Relaxed structures from a DFT study of a free-standing 1.16 nm thick (100) film of Ta (Im-3m); 7 atomic layers

They can include metastable forms, forms that only their symmetry keeps from distorting, and reference structures, such as a clean host or a free molecule. Many lattices were held, and may come from another functional.

A film (7 Ta atoms), relaxed in PBEsol:
7
Lattice="3.3087 0 0 0 3.3087 0 0 0 24.9" pbc="T T F"
Ta 0 0 7.742
Ta 1.654 1.654 9.161
Ta 0 0 10.792
Ta 1.654 1.654 12.45
Ta 0 0 14.108
Ta 1.654 1.654 15.739
Ta 0 0 17.158

A film (7 Ta atoms), relaxed in r2SCAN:
7
Lattice="3.3087 0 0 0 3.3087 0 0 0 24.9" pbc="T T F"
Ta 0 0 7.658
Ta 1.654 1.654 9.101
Ta 0 0 10.757
Ta 1.654 1.654 12.45
Ta 0 0 14.143
Ta 1.654 1.654 15.799
Ta 0 0 17.242
